Relaxed structures: amorphous Ti59Hf25Zr10Al6 oxide

A learned potential made each cell by melting and quenching, and DFT then relaxed it at 0 K.

A cell of the glass, with its volume free (Al2Hf9O67Ti20Zr3), relaxed in r2SCAN+rVV10:
101
Lattice="10.4695 0 0 0 10.4695 0 0 0 10.4695" pbc="T T T"
O 3.965 0.456 0.028
Ti 6.379 9.473 0.171
Zr 9.571 4.474 0.312
O 3.441 6.285 0.421
O 7.671 0.428 0.471
O 5.801 2.333 0.543
O 7.542 8.204 0.675
O 9.435 2.334 0.941
O 9.808 9.392 0.881
Hf 2.449 4.56 1.009
O 9.182 6.339 1.148
Ti 4.045 1.809 1.293
Ti 7.51 2.091 1.339
O 7.693 4.043 1.33
O 2.811 8.723 1.287
Al 6.057 4.799 1.706
Ti 4.111 7.431 1.744
Ti 1.046 9.223 1.683
O 0.556 4.8 1.841
O 5.581 9.129 1.799
O 2.288 2.502 1.867
O 4.348 3.983 1.927
O 5.752 6.572 2.093
O 0.686 7.599 2.608
Ti 7.033 8.049 2.701
O 1.017 0.151 2.787
O 4.04 0.751 2.8
O 3.025 6.014 2.774
Ti 9.897 6.056 2.934
O 6.992 1.653 2.98
O 8.615 8.896 3.232
O 8.065 6.458 3.385
Ti 1.932 1.672 3.535
O 6.107 4.483 3.607
O 3.468 8.552 3.654
O 9.441 4.415 3.91
Hf 4.096 4.59 3.959
Hf 1.999 7.164 4.236
O 6.125 8.587 4.198
O 0.868 2.84 4.307
O 3.388 2.756 4.274
Ti 4.16 10.113 4.318
O 8.87 0.648 4.705
O 0.164 6.301 4.675
Ti 9.416 9.414 4.738
Ti 7.201 1.438 4.776
Hf 7.683 5.003 4.759
O 2.232 5.101 5.042
O 4.392 6.368 5.014
O 0.735 8.873 4.952
O 2.779 0.512 5.105
O 5.342 1.21 5.33
Ti 0.359 4.392 5.306
O 7.589 3.038 5.453
Ti 5.503 7.594 5.738
O 6.973 6.5 5.957
Ti 3.775 2.299 6.052
O 4.407 3.978 6.098
O 2.519 7.626 6.116
O 8.386 8.672 6.18
O 4.863 9.394 6.187
O 8.993 5.058 6.454
O 10.388 2.97 6.617
O 7.392 0.785 6.739
Ti 1.263 8.841 6.789
Hf 3.277 5.802 6.881
O 10.365 10.202 6.956
Ti 5.661 0.189 7.262
O 1.261 5.085 7.33
O 2.383 2.459 7.373
Zr 8.438 2.738 7.407
Zr 8.553 6.831 7.409
O 4.843 7.114 7.424
O 0.197 7.525 7.432
Ti 8.713 9.998 7.591
O 4.581 1.549 7.942
O 2.506 9.748 8.079
Ti 0.837 3.427 8.166
O 6.805 3.378 8.175
O 4.251 4.959 8.475
O 2.536 6.934 8.52
O 8.918 1.077 8.667
O 7.001 6.702 8.685
O 6.331 9.836 8.682
Al 0.868 6.327 8.783
O 9.504 3.63 8.902
O 8.844 8.703 8.858
Hf 2.663 1.125 9.071
O 9.533 6.14 9.197
Ti 5.314 6.488 9.198
Hf 5.215 3.422 9.289
O 0.885 1.988 9.418
Hf 2.717 8.503 9.732
O 1.177 4.731 9.826
O 3.339 2.938 10.136
O 4.815 8.136 10.073
O 0.83 7.651 10.174
Hf 9.939 0.742 10.35
O 5.814 5.015 10.378
Ti 9.371 7.768 10.434
O 1.402 10.264 10.351

A cell of the glass, with its volume free (Al2Hf8O67Ti20Zr4), relaxed in r2SCAN+rVV10:
101
Lattice="10.4605 0 0 0 10.4605 0 0 0 10.4605" pbc="T T T"
O 9.362 0.954 0.058
Ti 7.582 5.909 0.051
Ti 1.903 9.48 0.07
Zr 2.031 2.805 0.178
O 0.244 7.35 0.325
O 8.278 7.864 0.392
O 1.691 0.821 0.563
O 6.462 4.394 0.596
O 1.17 4.803 0.592
O 2.661 7.771 0.573
O 6.668 0.512 0.745
O 3.819 3.441 0.931
Ti 4.387 7.07 0.87
Ti 6.764 2.607 1.171
Hf 6.745 9.027 1.238
Ti 10.365 0.647 1.517
O 8.453 2.983 1.519
O 6.365 6.769 1.507
Ti 9.814 4.233 1.629
O 0.596 2.622 1.714
O 8.708 5.797 1.823
O 4.714 8.735 1.802
O 0.868 9.415 1.838
O 8.831 9.716 2.026
O 3.955 5.832 2.236
Zr 9.843 7.833 2.163
O 5.693 3.042 2.579
Al 4.02 3.772 2.786
O 0.906 6.692 2.874
Ti 7.065 6.206 3.219
O 6.664 9.343 3.171
O 10.191 1.04 3.332
O 2.31 4.283 3.321
O 3.418 2.114 3.447
Ti 2.493 6.152 3.421
O 7.481 1.546 3.528
O 10.103 4.112 3.463
O 8.385 7.353 3.708
O 2.938 8.293 3.685
Ti 4.925 8.606 3.652
Hf 1.232 2.497 3.759
O 7.561 4.616 3.944
Hf 8.487 10.353 3.995
O 5.684 7.04 4.125
O 10.166 8.831 4.236
Ti 6.638 2.929 4.261
Ti 1.549 9.331 4.318
O 4.825 4.276 4.501
O 2.02 0.59 4.604
O 4.846 9.996 4.84
Ti 3.835 1.358 5.117
O 2.938 6.184 5.23
Hf 9.389 4.472 5.323
O 5.674 1.892 5.524
O 0.523 3.053 5.527
O 0.021 6.309 5.475
Ti 9.025 7.621 5.571
O 7.562 9.22 5.603
O 9.4 0.534 5.722
O 7.871 3.069 5.776
O 3.152 2.806 6.006
Ti 4.134 4.754 6.102
O 8.037 6.142 6.098
O 1.739 8.866 6.101
Ti 6.01 9.903 6.397
Hf 1.617 6.821 6.713
O 3.958 0.261 6.879
O 5.298 6.049 6.861
O 9.857 8.353 7.044
Ti 6.723 2.594 7.198
O 2.502 4.981 7.236
O 10.192 4.378 7.299
Zr 9.991 0.123 7.434
Hf 1.604 3.133 7.359
O 1.414 0.952 7.467
O 5.193 3.604 7.451
O 5.759 8.523 7.453
O 6.584 0.728 7.621
Al 7.031 5.77 7.557
Ti 2.657 9.909 7.724
O 3.117 7.828 7.873
O 7.616 4.132 7.958
O 8.777 1.881 8.121
Ti 4.799 7.292 8.408
O 0.78 6.532 8.567
Ti 9.337 3.649 8.683
O 8.184 6.582 8.699
O 8.524 9.604 8.724
O 3.11 3.035 8.931
O 6.007 5.781 9.139
Hf 9.598 7.899 9.135
O 0.799 9.355 9.053
O 0.553 2.923 9.165
O 3.271 10.003 9.444
Hf 7.655 0.759 9.452
O 6.347 2.428 9.624
Zr 4.877 3.999 9.565
O 3.654 5.896 9.855
O 5.383 8.086 9.999
O 9.069 4.699 10.19
Ti 1.685 6.29 10.162

A cell of the glass, with its volume free (Al2Hf9O67Ti20Zr3), relaxed in r2SCAN+rVV10:
101
Lattice="10.4607 0 0 0 10.4607 0 0 0 10.4607" pbc="T T T"
Zr 3.33 3.582 0.131
O 1.359 6.196 0.226
O 1.794 9.088 0.321
O 10.457 0.758 0.352
O 5.263 2.864 0.425
Ti 3.272 10.326 0.474
O 9.886 8.535 0.825
O 5.814 5.741 0.941
O 4.936 0.341 1.147
O 1.41 3.008 1.118
Ti 6.749 4.289 1.175
O 7.562 10.09 1.392
Ti 5.961 8.956 1.481
O 7.319 2.128 1.695
Hf 10.105 3.924 1.761
O 3.392 4.752 1.76
O 8.358 5.117 1.782
Ti 2.075 6.116 2.018
O 2.224 0.341 2.076
O 4.25 8.569 2.08
Ti 0.806 9.572 2.071
Ti 5.472 1.839 2.24
O 6.951 7.729 2.39
O 1.634 7.9 2.569
O 0.781 5.221 2.724
O 5.893 3.763 2.785
O 9.767 10.351 2.922
Ti 8.132 0.946 2.978
O 9.558 2.498 2.957
Ti 7.965 6.469 3.12
O 3.83 2.36 3.157
O 6.155 0.617 3.419
O 3.242 6.249 3.715
Hf 4.318 4.336 3.889
O 9.255 7.499 3.891
Zr 3.247 8.46 3.874
Hf 2.42 1.139 4.162
O 1.338 9.767 4.156
O 9.151 4.946 4.352
O 6.761 5.961 4.421
O 3.946 10.321 4.359
O 7.937 9.852 4.465
O 7.832 2.096 4.557
Ti 9.315 3.228 4.841
O 5.21 8.027 4.822
Ti 9.701 9.487 4.819
O 2.677 3.981 5.04
Hf 5.936 9.881 5.147
O 0.531 2.601 5.174
Al 9.616 6.487 5.335
O 5.323 3.305 5.475
Ti 2.488 5.904 5.521
O 0.782 5.985 5.524
O 4.544 5.609 5.795
Ti 6.142 6.705 5.939
O 2.772 7.777 5.867
O 9.932 0.221 6.113
O 2.606 1.381 6.101
Ti 6.799 2.455 6.146
O 9.797 8.157 6.235
O 6.585 0.72 6.534
O 8.378 3.453 6.604
O 8.4 6.243 6.623
O 6.902 8.368 6.709
Zr 1.643 3.185 6.802
O 4.503 9.808 6.872
Ti 4.661 4.32 7.299
O 2.567 5.134 7.281
O 6.255 5.41 7.506
O 0.053 4.438 7.609
Ti 3.117 8.332 7.599
O 2.006 9.839 7.559
Al 0.386 10.451 7.572
O 3.582 2.836 7.733
O 6.106 3.018 7.845
Ti 8.673 7.943 7.787
Hf 3.461 0.821 7.954
O 4.799 7.489 8.06
O 0.812 1.637 8.157
Hf 8.541 4.896 8.164
Hf 5.831 9.349 8.397
O 1.954 7.332 8.552
Ti 1.231 5.527 8.665
O 10.178 9.233 8.744
O 7.815 9.358 8.75
O 10.047 6.549 8.812
O 5.416 0.838 8.916
O 7.73 6.747 8.975
O 4.338 4.861 9.213
O 1.795 3.831 9.251
O 3.78 9.523 9.279
Hf 5.829 6.275 9.445
O 8.063 1.42 9.472
Ti 6.507 2.247 9.452
O 7.227 4.218 9.755
O 2.853 1.442 10.008
Ti 0.615 2.299 10.003
Ti 0.597 7.926 10.012
O 9.76 3.54 10.232
O 5.916 8.281 10.258
Hf 8.821 10.174 10.321

A cell of the glass, with its volume free (Al2Hf8O67Ti20Zr4), relaxed in r2SCAN+rVV10:
101
Lattice="10.4213 0 0 0 10.4213 0 0 0 10.4213" pbc="T T T"
O 0.079 2.044 0.032
Ti 1.707 1.274 0.15
O 4.983 6.52 0.13
Ti 8.605 1.838 0.155
O 4.276 3.466 0.25
O 6.766 8.311 0.665
O 1.194 10.019 0.709
O 7.071 2.873 0.787
O 3.989 9.302 0.787
O 7.829 5.877 0.914
O 1.984 7.665 1.028
O 9.198 8.501 1.424
O 0.686 4.387 1.461
O 8.038 0.579 1.586
Ti 1.943 5.795 1.597
Ti 6.027 6.585 1.628
O 2.293 2.241 1.673
O 5.039 1.793 1.859
Ti 7.741 4.273 1.861
O 9.15 2.817 1.99
Ti 3.91 3.189 2.079
O 5.988 4.832 2.177
Ti 7.484 9.282 2.168
Hf 0.625 8.677 2.253
O 3.139 4.887 2.55
Ti 4.073 9.226 2.56
O 0.624 6.65 2.709
O 5.861 9.934 2.806
O 0.134 0.859 2.915
Hf 0.65 2.925 2.938
O 4.74 7.473 2.851
O 7.188 7.497 3.052
Ti 8.721 1.321 3.207
O 2.207 9.291 3.343
O 8.6 4.898 3.424
Al 5.518 1.388 3.595
O 7.134 2.422 3.647
O 4.587 3.065 3.941
O 8.203 10.085 3.881
O 3.955 0.294 3.965
O 9.988 8.275 4.161
O 2.005 2.128 4.252
O 0.71 4.461 4.371
Hf 9.968 6.21 4.373
Ti 2.029 0.413 4.535
Ti 5.982 7.346 4.485
O 9.465 2.459 4.68
O 5.981 5.565 4.753
Zr 7.86 3.872 5.113
O 5.86 0.887 5.325
O 0.199 0.116 5.433
Ti 4.674 4.19 5.356
O 4.543 8.341 5.425
Ti 9.101 9.316 5.359
O 3.39 5.67 5.528
O 7.356 8.238 5.504
O 8.461 5.759 5.822
Al 4.627 10.092 5.767
O 0.738 6.418 5.993
Hf 1.724 4.542 6.122
O 2.966 0.247 6.265
O 6.176 3.426 6.266
O 3.416 3.293 6.391
Ti 9.971 1.671 6.475
O 1.067 2.627 6.699
O 8.398 0.32 6.782
O 9.478 8.196 6.914
O 8.612 3.11 6.963
Hf 3.85 7.112 7.02
Ti 7.623 7.146 7.072
Zr 6.472 1.41 7.198
O 5.877 6.84 7.203
O 5.556 10.026 7.456
Hf 2.838 1.771 7.704
O 0.807 4.949 7.905
Ti 0.328 6.842 7.88
O 1.963 7.595 7.921
O 0.232 0.669 7.98
O 3.747 5.392 8.015
O 4.78 2.053 8.301
Ti 9.4 9.848 8.311
O 8.37 5.955 8.381
Ti 7.801 4.128 8.517
O 4.059 8.277 8.738
O 7.604 8.393 8.666
O 7.341 2.168 8.946
O 2.674 0.301 9.208
O 6.117 4.391 9.15
O 10.404 8.474 9.19
O 2.092 2.78 9.266
Hf 5.733 9.098 9.407
Ti 4.342 5.073 9.648
O 8.669 0.189 9.712
O 9.018 3.812 9.81
Hf 0.672 4.183 9.823
Zr 2.295 8.757 9.76
O 10.388 6.185 9.862
O 5.833 0.464 10.116
Ti 5.657 2.244 10.131
Zr 8.74 7.352 10.206
O 2.466 5.294 10.286

A cell of the glass, with its volume free (Al2Hf8O65Ti20Zr3), relaxed in r2SCAN+rVV10:
98
Lattice="10.4741 0 0 0 10.4741 0 0 0 10.4741" pbc="T T T"
O 4.931 1.061 0.209
O 0.055 4.797 0.248
Ti 5.995 6.153 0.2
Zr 9.704 6.698 0.234
O 2.061 0.705 0.316
Ti 1.458 9.455 0.442
Ti 8.336 1.582 0.616
O 2.717 5.811 0.587
O 6.426 7.999 0.553
O 7.353 10.413 0.653
O 8.428 3.462 0.908
O 1.415 3.108 1.249
Ti 2.92 1.977 1.303
Al 10.133 3.489 1.572
O 9.792 1.644 1.786
O 0.111 9.605 1.829
O 8.523 7.502 1.949
Ti 5.67 0.438 2.02
O 5.962 5.857 2.034
O 2.536 8.571 1.978
Ti 2.321 6.653 2.149
O 0.451 6.861 2.092
O 3.779 0.521 2.296
O 7.062 1.678 2.289
O 3.889 3.081 2.722
O 5.775 9.176 2.702
Ti 6.819 7.625 2.77
O 4.04 6.949 3.091
Ti 0.105 0.648 3.15
O 10.051 4.009 3.24
Ti 9.896 8.131 3.17
O 1.657 1.518 3.346
Hf 4.638 4.89 3.354
O 2.321 5.235 3.397
Ti 3.556 8.752 3.618
O 5.401 1.04 3.912
Ti 3.578 1.589 4.047
O 8.226 8.524 4.206
O 6.178 3.731 4.267
O 6.635 6.599 4.297
O 0.099 9.571 4.304
O 9.075 1.107 4.367
Zr 7.128 1.899 4.362
O 10.015 6.794 4.445
Zr 0.579 5.003 4.521
O 2.304 8.093 4.712
O 3.194 10.379 4.696
O 4.883 8.522 5.184
O 4.398 5.201 5.322
O 3.938 2.614 5.532
O 6.943 0.034 5.66
Hf 8.22 6.686 5.683
Hf 8.983 9.913 5.689
Ti 5.144 6.812 6.01
O 9.477 5.124 6.08
Ti 5.669 3.976 6.191
O 1.446 4.125 6.206
Hf 2.191 9.516 6.237
O 6.976 2.587 6.433
O 6.636 5.449 6.576
Ti 5.755 9.466 6.555
O 6.645 7.909 6.777
O 9.156 8.103 6.751
O 0.274 9.916 6.813
O 1.975 1.134 6.889
O 9.84 2.537 7.047
Hf 2.818 2.917 7.211
O 3.977 6.965 7.26
O 3.945 9.771 7.303
O 8.65 0.421 7.556
O 1.666 7.978 7.568
Ti 8.171 2.192 7.835
O 4.699 3.741 7.825
Hf 10.44 4.511 7.752
Hf 0.303 1.068 8.17
Ti 10.404 8.259 8.218
O 3.952 1.563 8.478
O 8.599 3.986 8.513
O 10.036 6.404 8.539
O 1.958 5.237 8.629
O 6.026 9.791 8.639
O 1.275 2.923 8.758
Hf 2.871 7.041 9.016
Ti 4.279 10.328 9.124
O 0.515 9.854 9.298
O 6.965 2.28 9.431
Ti 5.088 2.716 9.525
O 9.39 1.591 9.635
O 4.727 6.642 9.589
O 8.899 8.405 9.63
O 3.221 9.024 9.827
Ti 7.261 9.095 9.909
Al 7.649 4.123 9.962
O 1.027 7.67 10.121
O 7.836 5.885 10.232
Ti 1.884 4.258 10.255
O 5.883 4.283 10.266
O 3.495 3.249 10.46

A cell of the glass, with its volume free (Al2Hf9O67Ti20Zr3), relaxed in r2SCAN+rVV10:
101
Lattice="10.4924 0 0 0 10.4924 0 0 0 10.4924" pbc="T T T"
O 9.473 7.386 0.127
O 9.09 2.193 0.239
Ti 0.622 2.382 0.174
O 6.853 6.745 0.3
Ti 0.849 8.214 0.263
O 4.283 7.712 0.428
Zr 3.354 0.582 0.625
O 4.69 5.347 0.704
O 2.137 9.324 0.939
O 3.97 2.574 1.109
O 1.502 6.508 1.054
Ti 8.337 3.551 1.523
O 10.41 3.745 1.547
Ti 3.263 6.528 1.475
Zr 8.46 8.961 1.488
O 7.427 0.296 1.592
O 1.264 1.359 1.589
O 6.543 3.801 1.681
O 10.379 9.254 1.819
O 2.875 4.729 2.208
Hf 6.559 5.851 2.178
Ti 1.046 4.901 2.3
O 3.32 0.129 2.676
Ti 4.467 3.401 2.75
O 8.395 5.141 2.654
O 7.8 7.52 2.723
Ti 1.314 10.291 2.653
O 8.537 2.325 2.958
O 3.183 7.159 3.182
O 0.289 6.271 3.28
O 5.452 2.013 3.441
O 5.179 4.967 3.484
Hf 7.208 0.931 3.631
O 5.568 7.33 3.599
O 5.922 9.747 3.569
O 1.03 3.828 3.95
Hf 4.012 9.139 3.947
O 8.357 9.688 3.879
O 0.282 0.645 4.018
O 1.901 9.117 4.003
O 3.369 2.997 4.201
Ti 7.037 8.379 4.303
Hf 9.986 2.585 4.405
Ti 9.146 5.761 4.451
Al 4.431 6.235 4.523
Hf 1.487 7.239 4.701
O 8.809 4.146 4.968
O 10.22 8.299 4.975
O 2.869 5.499 5.178
Ti 4.527 1.875 5.276
Ti 9.881 9.962 5.335
O 8.738 1.255 5.359
O 7.765 6.754 5.376
O 6.305 1.077 5.495
O 3.692 7.773 5.504
Ti 2.041 3.735 5.633
O 0.086 5.861 5.646
O 4.107 10.416 5.561
O 6.134 8.544 6.043
O 0.54 2.721 6.177
O 5.224 5.858 6.194
O 5.12 3.223 6.25
O 2.893 2.185 6.445
O 8.47 9.695 6.689
Ti 7.567 1.012 6.844
O 1.695 7.369 6.804
O 0.575 10.32 6.841
Ti 6.64 6.93 6.899
O 7.561 2.909 7.222
Hf 3.417 6.279 7.158
Ti 4.71 9.52 7.167
O 1.856 4.873 7.35
Al 0.332 6.031 7.37
Zr 1.541 1.417 7.691
O 5.942 0.116 7.887
O 10.105 7.72 7.864
O 2.963 9.864 7.903
Hf 5.743 3.715 8.043
Ti 1.382 8.798 8.046
O 4.849 7.684 8.104
O 9.542 5.178 8.292
O 7.705 7.669 8.298
O 6.73 5.509 8.387
Ti 8.961 9.141 8.419
O 8.417 0.89 8.546
O 0.148 2.501 8.753
O 4.211 5.283 8.814
O 4.128 2.798 8.92
Hf 8.755 3.183 8.866
O 1.925 7.619 9.313
O 0.203 9.518 9.398
O 6.722 2.69 9.549
Ti 8.478 6.259 9.49
O 2.011 1.235 9.701
Ti 5.259 6.693 9.808
O 7.953 9.435 10.036
Hf 6.937 0.728 10.122
Ti 3.578 3.859 10.219
O 1.804 3.837 10.357
O 8.406 4.626 10.367
O 5.097 0.118 10.461
